Relaxed point defects in Bi6SeO12 (R-3)

Each is one defect in a periodic cell, named by the atoms that it adds and removes. Nearby atoms may have rearranged, and its site needn't be the most stable one. Unless it was free, the lattice is the bulk crystal's, which may come from another functional.

F in place of one O atom (Bi24FO47Se4, charge +1), loosely relaxed in r2SCAN:
76
Lattice="-5.2062 9.0173 0 5.2062 9.0173 0 0 6.0116 -12.2477" pbc="T T T"
Bi -2.236 12.435 -12.141
Bi 1.5 13.737 -12.131
Bi 0.796 9.758 -12.033
O -1.248 10.502 -11.683
O 1.926 11.628 -11.677
O -0.654 13.9 -11.687
O 3.694 15.289 -11.24
O -4.199 16.145 -11.212
O 0.498 22.562 -11.241
O -1.021 16.892 -10.213
O 1.498 17.723 -10.203
O -0.481 19.495 -10.192
O -1.946 12.408 -9.782
O 1.288 13.541 -9.764
O 0.67 10.148 -9.711
Bi -1.505 10.302 -9.302
Bi 2.27 11.61 -9.262
Bi -0.755 14.224 -9.277
Se -0.002 18.035 -9.188
Bi 1.505 7.731 -9.093
Bi -4.452 12.844 -9.102
Bi 2.944 15.449 -9.122
O -0.663 7.889 -8.695
O 3.917 13.52 -8.61
O -3.262 14.653 -8.595
O 0.471 16.579 -8.186
O -1.503 18.353 -8.178
O 1.015 19.182 -8.168
O -0.996 10.929 -7.18
O 1.514 11.775 -7.139
O -0.491 13.527 -7.135
O 1.232 7.542 -6.67
O -4.55 13.152 -6.693
O 3.3 15.44 -6.68
Bi -0.808 8.327 -6.375
Bi 3.719 13.333 -6.236
Bi -2.978 14.625 -6.235
Bi 2.952 9.43 -6.053
Se 0.006 12.06 -6.134
Bi 0.759 15.873 -6.055
Bi -3.742 10.771 -6.047
O -3.281 8.673 -5.568
O 4.536 10.886 -5.554
O -1.297 16.514 -5.596
O 0.482 10.583 -5.138
O -1.484 12.358 -5.121
O 1.014 13.201 -5.103
F -0.558 7.81 -4.192
O -0.987 4.935 -4.059
O 1.434 5.702 -4.057
O 3.285 9.36 -3.618
O -3.935 10.513 -3.595
O 0.644 16.173 -3.65
Bi -2.971 8.605 -3.158
Bi -1.481 16.282 -3.157
Bi 4.43 11.148 -3.128
Bi 0.767 9.862 -3.016
Bi -2.215 12.419 -2.984
Bi 1.485 13.777 -2.977
Se 0.078 5.778 -2.892
O -1.27 10.504 -2.538
O 1.905 11.668 -2.525
O -0.643 13.884 -2.49
O 0.518 4.377 -1.996
O -1.405 6.278 -2.042
O 1.014 7.037 -2.043
O -0.477 1.447 -0.994
O 4.198 7.853 -1.031
O -3.714 8.692 -1.018
O 0.669 10.149 -0.578
O -1.923 12.372 -0.567
O 1.292 13.535 -0.537
Bi -1.47 10.268 -0.089
Bi 2.248 11.604 -0.077
Bi -0.76 14.188 -0.075
Se 0.002 18.008 -0.003

F in place of one O atom (Bi24FO47Se4, charge -1), loosely relaxed in r2SCAN:
76
Lattice="-5.2062 9.0173 0 5.2062 9.0173 0 0 6.0116 -12.2477" pbc="T T T"
Bi 0.809 9.746 -12.055
Bi -2.266 12.435 -12.068
Bi 1.546 13.794 -12.058
O -1.254 10.506 -11.67
O 1.951 11.672 -11.625
O -0.627 13.873 -11.643
O -4.694 13.674 -11.254
O 3.707 15.464 -11.194
O -4.139 16.298 -11.203
O -1.033 16.897 -10.206
O 1.492 17.693 -10.216
O -0.473 19.495 -10.224
O 0.678 10.147 -9.73
O -1.889 12.373 -9.723
O 1.301 13.551 -9.694
Bi -1.492 10.275 -9.286
Bi 2.303 11.596 -9.282
Bi -0.757 14.225 -9.266
Se -0.004 18.04 -9.197
Bi 1.567 7.753 -9.102
Bi -4.464 12.908 -9.13
Bi 2.959 15.467 -9.109
O 3.931 13.557 -8.846
O -3.27 14.679 -8.798
O -0.605 7.852 -8.642
O 0.452 16.585 -8.181
O -1.466 18.388 -8.178
O 1.044 19.165 -8.201
O -1.031 10.864 -7.16
O 1.467 11.646 -7.152
O -0.448 13.445 -7.167
O -4.575 13.195 -6.671
O 3.325 15.383 -6.576
O 1.264 7.471 -6.507
Bi -0.769 8.259 -6.357
Bi 3.626 13.186 -6.239
Bi -2.828 14.552 -6.212
Bi -3.752 10.804 -6.077
Se 0.002 12.004 -6.143
Bi 0.822 15.886 -6.052
Bi 2.893 9.39 -6.037
O -3.272 8.703 -5.611
O 4.506 10.869 -5.582
O -1.261 16.501 -5.582
O -1.496 12.323 -5.153
O 0.474 10.564 -5.111
O 1.006 13.164 -5.142
F -0.689 8.011 -4.107
O 3.747 13.324 -4.118
O -3.01 14.566 -4.091
O 3.162 9.373 -3.737
O -3.942 10.601 -3.705
O 0.696 16.165 -3.711
Bi -3.006 8.728 -3.175
Bi 4.35 11.206 -3.232
Bi -1.467 16.234 -3.218
Bi 1.593 13.751 -3.058
Bi 0.736 9.872 -2.972
Bi -2.253 12.575 -3.044
Se 0.048 5.936 -2.778
O -1.295 10.491 -2.485
O 1.895 11.672 -2.491
O -0.641 13.924 -2.467
O 0.543 4.464 -1.994
O -1.468 6.243 -1.938
O 1.058 7.099 -1.931
O 4.174 8.024 -1.005
O -3.721 8.815 -1.028
O -0.445 1.576 -0.939
O 0.677 10.14 -0.544
O -1.92 12.402 -0.495
O 1.328 13.568 -0.495
Bi -1.486 10.292 -0.121
Bi 2.262 11.606 -0.086
Bi -0.734 14.198 -0.116
Se -0.007 0.081 -0.015

F in place of one O atom (Bi24FO47Se4, atomic moments summing to 0.9 μB), loosely relaxed in r2SCAN:
76
Lattice="-5.2062 9.0173 0 5.2062 9.0173 0 0 6.0116 -12.2477" pbc="T T T"
Bi -2.248 12.431 -12.112
Bi 1.516 13.755 -12.112
Bi 0.801 9.752 -12.029
O -1.264 10.495 -11.669
O -0.645 13.885 -11.672
O 1.939 11.644 -11.64
O 0.474 22.634 -11.261
O 3.68 15.384 -11.239
O -4.193 16.224 -11.215
O -1.012 16.88 -10.21
O 1.505 17.701 -10.211
O -0.471 19.479 -10.206
O -1.909 12.39 -9.75
O 0.662 10.155 -9.716
O 1.288 13.541 -9.728
Bi -1.507 10.297 -9.284
Bi 2.274 11.607 -9.26
Bi -0.76 14.224 -9.267
Se 0.004 18.026 -9.19
Bi 1.524 7.733 -9.099
Bi -4.465 12.879 -9.128
Bi 2.944 15.457 -9.126
O -0.638 7.864 -8.68
O 3.921 13.542 -8.743
O -3.28 14.664 -8.724
O 0.477 16.567 -8.181
O -1.469 18.351 -8.17
O 1.041 19.159 -8.181
O -1.042 10.93 -7.157
O 1.476 11.693 -7.142
O -0.444 13.506 -7.143
O -4.569 13.172 -6.73
O 1.236 7.498 -6.598
O 3.312 15.413 -6.63
Bi -0.795 8.293 -6.373
Bi 3.682 13.269 -6.213
Bi -2.918 14.576 -6.199
Bi -3.75 10.793 -6.063
Se 0.002 12.044 -6.133
Bi 2.933 9.41 -6.042
Bi 0.785 15.868 -6.045
O -3.294 8.691 -5.577
O 4.519 10.884 -5.571
O -1.288 16.498 -5.589
O 0.448 10.576 -5.122
O -1.491 12.39 -5.127
O 1.035 13.173 -5.112
F -0.625 7.921 -4.165
O -1.142 4.594 -4.091
O 1.761 5.511 -4.081
O 3.243 9.367 -3.675
O 0.653 16.188 -3.654
O -3.936 10.569 -3.64
Bi -2.991 8.667 -3.171
Bi 4.401 11.204 -3.182
Bi -1.488 16.275 -3.169
Bi 0.748 9.88 -3
Bi -2.248 12.483 -3.003
Bi 1.507 13.776 -2.991
Se 0.066 5.815 -2.85
O -1.281 10.505 -2.512
O 1.906 11.677 -2.527
O -0.65 13.906 -2.48
O 0.516 4.381 -1.993
O -1.449 6.215 -1.979
O 1.066 7.021 -1.98
O -0.476 1.513 -0.984
O 4.166 7.94 -1.034
O -3.733 8.759 -1.03
O 0.675 10.142 -0.57
O -1.924 12.382 -0.518
O 1.3 13.546 -0.532
Bi -1.47 10.274 -0.107
Bi 2.259 11.597 -0.09
Bi -0.756 14.186 -0.085
Se 5.192 9.049 -0.021

F in place of one O atom (Bi24FO47Se4, charge +1), relaxed in HSE06:
76
Lattice="-5.2062 9.0173 0 5.2062 9.0173 0 0 6.0116 -12.2477" pbc="T T T"
Bi -2.214 12.434 -12.154
Bi 1.477 13.715 -12.158
Bi 0.791 9.789 -12.036
O -1.237 10.525 -11.682
O 1.896 11.635 -11.685
O -0.642 13.865 -11.694
O 3.718 15.274 -11.237
O -4.207 16.121 -11.216
O 0.492 22.574 -11.232
O -1.007 16.904 -10.21
O 1.483 17.725 -10.203
O -0.471 19.476 -10.192
O -1.926 12.404 -9.776
O 1.275 13.522 -9.759
O 0.655 10.176 -9.713
Bi -1.489 10.335 -9.278
Bi -0.745 14.192 -9.252
Bi 2.237 11.615 -9.234
Se 0 18.035 -9.191
Bi 1.49 7.709 -9.125
Bi -4.461 12.867 -9.117
Bi 2.976 15.441 -9.147
O -0.647 7.854 -8.708
O 3.927 13.531 -8.61
O -3.291 14.66 -8.594
O 0.471 16.596 -8.191
O -1.481 18.347 -8.181
O 1.008 19.167 -8.172
O -0.98 10.951 -7.18
O 1.497 11.788 -7.142
O -0.483 13.514 -7.138
O 1.221 7.531 -6.67
O -4.567 13.189 -6.679
O 3.325 15.438 -6.674
Bi -0.801 8.297 -6.374
Bi 3.735 13.363 -6.205
Bi -3.016 14.64 -6.211
Bi 2.991 9.432 -6.072
Bi -3.769 10.75 -6.061
Se 0.006 12.067 -6.134
Bi 0.752 15.899 -6.07
O -3.31 8.681 -5.58
O 4.546 10.863 -5.562
O -1.277 16.542 -5.608
O 0.481 10.611 -5.148
O -1.466 12.357 -5.126
O 1.004 13.194 -5.112
F -0.578 7.842 -4.211
O 1.409 5.726 -4.053
O -0.978 4.957 -4.045
O 3.307 9.346 -3.605
O -3.948 10.495 -3.586
O 0.637 16.197 -3.641
Bi -3.006 8.613 -3.138
Bi 4.442 11.11 -3.103
Bi -1.46 16.295 -3.127
Bi 0.76 9.904 -3.045
Bi -2.187 12.414 -3.007
Bi 1.465 13.745 -3.002
Se 0.082 5.771 -2.89
O -1.254 10.527 -2.544
O 1.889 11.672 -2.537
O -0.631 13.85 -2.497
O 0.528 4.389 -1.999
O -1.382 6.265 -2.04
O 0.993 7.03 -2.047
O -0.475 1.409 -0.994
O 4.211 7.85 -1.02
O -3.73 8.679 -1.011
O 0.657 10.17 -0.566
O -1.901 12.363 -0.553
O 1.276 13.506 -0.527
Bi -1.448 10.289 -0.073
Bi 2.21 11.599 -0.068
Bi -0.75 14.153 -0.064
Se 0.004 17.996 -0.003

F in place of one O atom (Bi24FO47Se4, charge -1), loosely relaxed in HSE06:
76
Lattice="-5.2062 9.0173 0 5.2062 9.0173 0 0 6.0116 -12.2477" pbc="T T T"
Bi 0.799 9.778 -12.057
Bi -2.241 12.423 -12.064
Bi 1.522 13.769 -12.054
O -1.243 10.523 -11.656
O 1.924 11.674 -11.617
O -0.62 13.844 -11.631
O -4.702 13.694 -11.259
O 3.721 15.458 -11.205
O -4.16 16.282 -11.216
O -1.022 16.906 -10.205
O 1.475 17.702 -10.213
O -0.473 19.479 -10.221
O 0.672 10.162 -9.715
O -1.867 12.362 -9.707
O 1.293 13.532 -9.683
Bi -1.469 10.294 -9.254
Bi 2.272 11.597 -9.26
Bi -4.474 12.935 -9.162
Bi -0.739 14.189 -9.24
Se -0.007 18.042 -9.201
Bi 1.55 7.722 -9.146
Bi 2.994 15.468 -9.14
O 3.941 13.573 -8.856
O -3.281 14.678 -8.816
O -0.585 7.813 -8.646
O 0.452 16.603 -8.189
O -1.458 18.375 -8.19
O 1.026 19.16 -8.209
O -1.016 10.874 -7.15
O -0.439 13.423 -7.162
O 1.456 11.647 -7.144
O -4.583 13.224 -6.657
O 3.334 15.376 -6.57
O 1.259 7.45 -6.489
Bi -0.757 8.213 -6.351
Bi 3.65 13.202 -6.22
Bi -2.849 14.558 -6.197
Bi 2.924 9.383 -6.056
Bi -3.775 10.788 -6.102
Se 0.005 12 -6.143
Bi 0.813 15.927 -6.074
O -3.298 8.713 -5.629
O 4.512 10.853 -5.6
O -1.246 16.524 -5.594
O -1.476 12.315 -5.155
O 0.475 10.585 -5.111
O 0.994 13.149 -5.144
F -0.681 8.003 -4.11
O 3.731 13.313 -4.121
O -2.983 14.558 -4.096
O 3.184 9.372 -3.747
O -3.963 10.577 -3.714
O 0.684 16.207 -3.708
Bi -3.025 8.736 -3.159
Bi 4.351 11.191 -3.239
Bi -1.451 16.267 -3.217
Bi -2.235 12.595 -3.08
Bi 1.593 13.73 -3.094
Bi 0.714 9.893 -2.989
Se 0.042 5.945 -2.743
O -1.275 10.526 -2.484
O 1.866 11.676 -2.497
O -0.622 13.89 -2.474
O 0.534 4.491 -1.972
O -1.457 6.241 -1.922
O 1.038 7.095 -1.914
O 4.187 8.031 -1.009
O -3.738 8.82 -1.03
O -0.444 1.554 -0.945
O 0.667 10.167 -0.53
O -1.904 12.404 -0.476
O 1.314 13.546 -0.475
Bi -1.467 10.322 -0.115
Bi 2.233 11.612 -0.063
Bi -0.718 14.168 -0.106
Se -0.011 0.084 -0.025

F in place of one O atom (Bi24FO47Se4, atomic moments summing to 0.9 μB), relaxed in HSE06:
76
Lattice="-5.2062 9.0173 0 5.2062 9.0173 0 0 6.0116 -12.2477" pbc="T T T"
Bi -2.22 12.42 -12.126
Bi 1.492 13.724 -12.13
Bi 0.787 9.786 -12.032
O -1.253 10.512 -11.664
O -0.637 13.854 -11.683
O 1.915 11.645 -11.647
O 0.473 22.649 -11.262
O 3.702 15.373 -11.249
O -4.203 16.207 -11.229
O -1.003 16.89 -10.204
O 1.486 17.711 -10.206
O -0.474 19.462 -10.2
O 0.651 10.18 -9.709
O -1.886 12.385 -9.743
O 1.274 13.521 -9.725
Bi -1.486 10.324 -9.259
Bi 2.242 11.617 -9.233
Bi -0.747 14.189 -9.242
Bi 2.979 15.445 -9.158
Se 0.002 18.027 -9.191
Bi 1.509 7.702 -9.132
Bi -4.477 12.908 -9.144
O 3.929 13.553 -8.752
O -0.622 7.826 -8.694
O -3.293 14.665 -8.731
O 0.474 16.586 -8.186
O -1.46 18.341 -8.174
O 1.023 19.153 -8.186
O -1.028 10.953 -7.153
O 1.463 11.707 -7.136
O -0.437 13.498 -7.137
O -4.58 13.203 -6.723
O 1.226 7.483 -6.598
O 3.331 15.412 -6.628
Bi -0.785 8.262 -6.378
Bi 3.705 13.299 -6.183
Bi -2.954 14.588 -6.172
Bi 2.969 9.404 -6.061
Bi -3.773 10.768 -6.087
Se 0.002 12.051 -6.132
Bi 0.771 15.907 -6.069
O -3.321 8.698 -5.589
O 4.53 10.862 -5.579
O -1.271 16.525 -5.596
O 0.448 10.605 -5.124
O -1.472 12.387 -5.126
O 1.021 13.167 -5.113
F -0.627 7.927 -4.182
O -1.12 4.623 -4.084
O 1.72 5.516 -4.079
O 3.271 9.363 -3.662
O -3.952 10.543 -3.633
O 0.644 16.216 -3.644
Bi -3.019 8.668 -3.15
Bi 4.415 11.168 -3.157
Bi -1.465 16.308 -3.143
Bi 0.733 9.909 -3.026
Bi -2.222 12.481 -3.025
Bi 1.49 13.752 -3.01
Se 0.066 5.809 -2.849
O -1.264 10.537 -2.517
O 1.883 11.679 -2.535
O -0.637 13.874 -2.487
O 0.518 4.395 -1.99
O -1.43 6.201 -1.975
O 1.054 7.007 -1.984
O -0.472 1.479 -0.992
O 4.185 7.937 -1.031
O -3.743 8.754 -1.028
O 0.662 10.169 -0.558
O -1.904 12.378 -0.509
O 1.281 13.516 -0.521
Bi -1.451 10.301 -0.085
Bi 2.225 11.6 -0.065
Bi -0.743 14.151 -0.063
Se 5.197 9.043 -0.023

Pb in place of one Bi atom (Bi23O48PbSe4, charge -1), loosely relaxed in r2SCAN:
76
Lattice="-5.2062 9.0173 0 5.2062 9.0173 0 0 6.0116 -12.2477" pbc="T T T"
Bi 0.759 9.834 -12.165
Bi 1.491 13.759 -12.152
Bi -2.261 12.434 -12.139
O -1.287 10.49 -11.669
O 1.923 11.647 -11.695
O -0.663 13.892 -11.685
O 3.733 15.327 -11.257
O -4.162 16.134 -11.264
O 0.482 22.559 -11.254
O -0.998 16.896 -10.228
O 1.508 17.732 -10.202
O -0.473 19.491 -10.197
O 0.662 10.161 -9.742
O -1.906 12.38 -9.728
O 1.255 13.493 -9.733
Bi 2.264 11.599 -9.265
Bi -0.764 14.199 -9.264
Bi -1.47 10.283 -9.244
Se 0.004 18.03 -9.193
Bi 1.487 7.733 -9.1
Bi -4.46 12.841 -9.104
Bi 2.944 15.448 -9.092
O -0.652 7.844 -8.737
O 3.912 13.499 -8.676
O -3.28 14.643 -8.672
O 0.475 16.572 -8.191
O -1.485 18.345 -8.172
O 1.018 19.173 -8.163
O -0.971 10.985 -7.15
O 1.538 11.775 -7.137
O -0.439 13.559 -7.121
O 1.354 7.545 -6.753
O 3.126 15.35 -6.761
O -4.58 13.185 -6.727
Pb -0.794 8.294 -6.193
Bi 3.669 13.318 -6.225
Bi -2.985 14.635 -6.225
Bi 2.935 9.392 -6.051
Se 0.035 12.083 -6.115
Bi 0.758 15.83 -6.057
Bi -3.756 10.759 -6.038
O -3.434 8.678 -5.528
O 4.545 10.848 -5.543
O -1.308 16.505 -5.549
O 0.539 10.653 -5.098
O -1.443 12.399 -5.09
O 1.067 13.233 -5.1
O -1.038 4.87 -4.071
O 1.491 5.673 -4.074
O -0.465 7.442 -3.993
O 3.271 9.368 -3.604
O -3.906 10.554 -3.582
O 0.662 16.124 -3.601
Bi -2.969 8.587 -3.18
Bi 4.445 11.188 -3.156
Bi -1.493 16.279 -3.154
Se -0.005 6.004 -3.047
Bi 0.767 9.855 -2.993
Bi -2.246 12.449 -2.984
Bi 1.512 13.786 -2.955
O -1.275 10.519 -2.521
O 1.929 11.664 -2.493
O -0.643 13.882 -2.467
O 0.475 4.518 -2.047
O -1.495 6.286 -1.992
O 1.053 7.108 -2
O -0.465 1.442 -1.037
O 4.19 7.854 -1.033
O -3.704 8.661 -1.043
O 0.661 10.147 -0.581
O -1.935 12.38 -0.553
O 1.286 13.526 -0.521
Bi -1.491 10.276 -0.097
Bi 2.257 11.593 -0.083
Bi -0.76 14.196 -0.081
Se 0.007 18.016 -0.016

Pb in place of one Bi atom (Bi23O48PbSe4, charge +1), loosely relaxed in r2SCAN:
76
Lattice="-5.2062 9.0173 0 5.2062 9.0173 0 0 6.0116 -12.2477" pbc="T T T"
Bi 0.74 9.87 -12.168
Bi -2.289 12.456 -12.156
Se -5.196 15.036 -12.234
Bi 1.488 13.786 -12.1
O -1.3 10.522 -11.781
O 1.936 11.667 -11.674
O -0.668 13.875 -11.574
O 3.717 15.331 -11.214
O -4.209 16.206 -11.198
O 0.501 22.593 -11.209
O 1.501 17.753 -10.229
O -0.479 19.524 -10.208
O -0.998 16.902 -10.15
O 0.616 10.131 -9.831
O -2.006 12.342 -9.742
O 1.274 13.516 -9.665
Bi -1.599 10.176 -9.331
Bi 2.225 11.553 -9.274
Bi -0.794 14.091 -9.228
Se 0.025 18.073 -9.178
Bi 1.457 7.806 -9.091
Bi -4.459 12.875 -9.088
Bi 2.936 15.448 -9.07
O -0.71 7.954 -8.563
O 3.898 13.512 -8.585
O -3.329 14.718 -8.572
O -1.457 18.408 -8.158
O 1.064 19.22 -8.197
O 0.55 16.642 -8.143
O 1.376 11.454 -7.156
O -0.678 13.082 -7.173
O -1.123 10.409 -7.069
O 1.233 7.658 -6.655
O 3.295 15.456 -6.692
O -4.547 13.226 -6.623
Pb -0.805 8.304 -6.214
Bi 3.748 13.343 -6.198
Bi -3.022 14.733 -6.204
Se -0.043 11.814 -6.089
Bi 2.975 9.492 -6.036
Bi -3.657 10.829 -6.025
Bi 0.833 15.946 -6.034
O -3.055 8.692 -5.614
O -1.235 16.564 -5.61
O 4.55 10.968 -5.54
O 0.414 10.304 -5.125
O -1.553 12.05 -5.073
O 0.931 12.938 -5.115
O -1.046 5.055 -4.11
O 1.434 5.91 -4.093
O -0.551 7.792 -4.094
O -3.907 10.524 -3.655
O 0.698 16.217 -3.701
O 3.327 9.38 -3.608
Bi 4.461 11.179 -3.152
Bi -1.423 16.31 -3.155
Bi -2.876 8.597 -3.105
Se -0.023 6.089 -3.04
Bi 1.464 13.681 -3
Bi 0.752 9.719 -2.945
Bi -2.218 12.373 -2.931
O -1.277 10.458 -2.458
O 1.934 11.625 -2.5
O -0.657 13.863 -2.548
O 0.458 4.692 -2.065
O -1.531 6.467 -2.078
O 0.936 7.292 -2.027
O -0.472 1.453 -1.01
O 4.226 7.868 -1.014
O -3.688 8.72 -0.97
O -1.888 12.373 -0.552
O 1.292 13.545 -0.605
O 0.664 10.115 -0.518
Bi 2.263 11.588 -0.138
Bi -0.752 14.2 -0.086
Bi -1.473 10.281 -0.016

Pb in place of one Bi atom (Bi23O48PbSe4, atomic moments summing to 0.9 μB), loosely relaxed in r2SCAN:
76
Lattice="-5.2062 9.0173 0 5.2062 9.0173 0 0 6.0116 -12.2477" pbc="T T T"
Bi 0.742 9.873 -12.178
Bi -2.282 12.456 -12.155
Se 0.002 24.032 -12.245
Bi 1.478 13.775 -12.12
O -1.299 10.518 -11.727
O 1.93 11.662 -11.691
O -0.672 13.885 -11.62
O 3.724 15.329 -11.233
O -4.183 16.158 -11.235
O 0.48 22.566 -11.229
O -1.003 16.916 -10.182
O 1.502 17.753 -10.211
O -0.472 19.524 -10.191
O 0.634 10.139 -9.796
O -1.957 12.359 -9.713
O 1.26 13.495 -9.69
Bi -1.531 10.234 -9.295
Bi 2.235 11.566 -9.263
Bi -0.781 14.143 -9.236
Se 0.015 18.061 -9.18
Bi 1.472 7.758 -9.105
Bi -4.467 12.852 -9.097
Bi 2.93 15.439 -9.085
O -0.679 7.875 -8.652
O 3.894 13.495 -8.627
O -3.305 14.673 -8.615
O 0.512 16.617 -8.161
O -1.47 18.388 -8.16
O 1.046 19.209 -8.173
O -1.064 10.726 -7.11
O 1.452 11.592 -7.136
O -0.542 13.332 -7.133
O 1.311 7.59 -6.704
O -4.571 13.212 -6.671
O 3.188 15.386 -6.731
Pb -0.786 8.264 -6.21
Bi 3.7 13.322 -6.205
Bi -2.989 14.675 -6.198
Se -0.02 11.93 -6.102
Bi 2.954 9.446 -6.039
Bi -3.708 10.788 -6.026
Bi 0.782 15.891 -6.046
O -3.244 8.675 -5.576
O -1.275 16.538 -5.576
O 4.554 10.901 -5.535
O 0.456 10.452 -5.103
O -1.512 12.224 -5.077
O 0.992 13.057 -5.099
O -1.05 4.998 -4.103
O 1.461 5.803 -4.08
O -0.483 7.618 -4.003
O 0.674 16.163 -3.652
O 3.295 9.374 -3.599
O -3.914 10.526 -3.603
Bi -1.468 16.287 -3.156
Bi -2.929 8.583 -3.126
Bi 4.452 11.177 -3.147
Se -0.023 6.078 -3.05
Bi -2.241 12.405 -2.952
Bi 1.484 13.726 -2.98
Bi 0.757 9.78 -2.949
O -1.282 10.486 -2.481
O 1.925 11.639 -2.488
O -0.655 13.87 -2.507
O 0.443 4.631 -2.059
O -1.533 6.403 -2.039
O 0.992 7.22 -2.002
O -0.472 1.437 -1.023
O 4.2 7.853 -1.019
O -3.7 8.67 -1.002
O 1.286 13.544 -0.562
O 0.659 10.138 -0.534
O -1.912 12.38 -0.546
Bi 2.249 11.601 -0.105
Bi -0.757 14.201 -0.078
Bi -1.482 10.286 -0.045
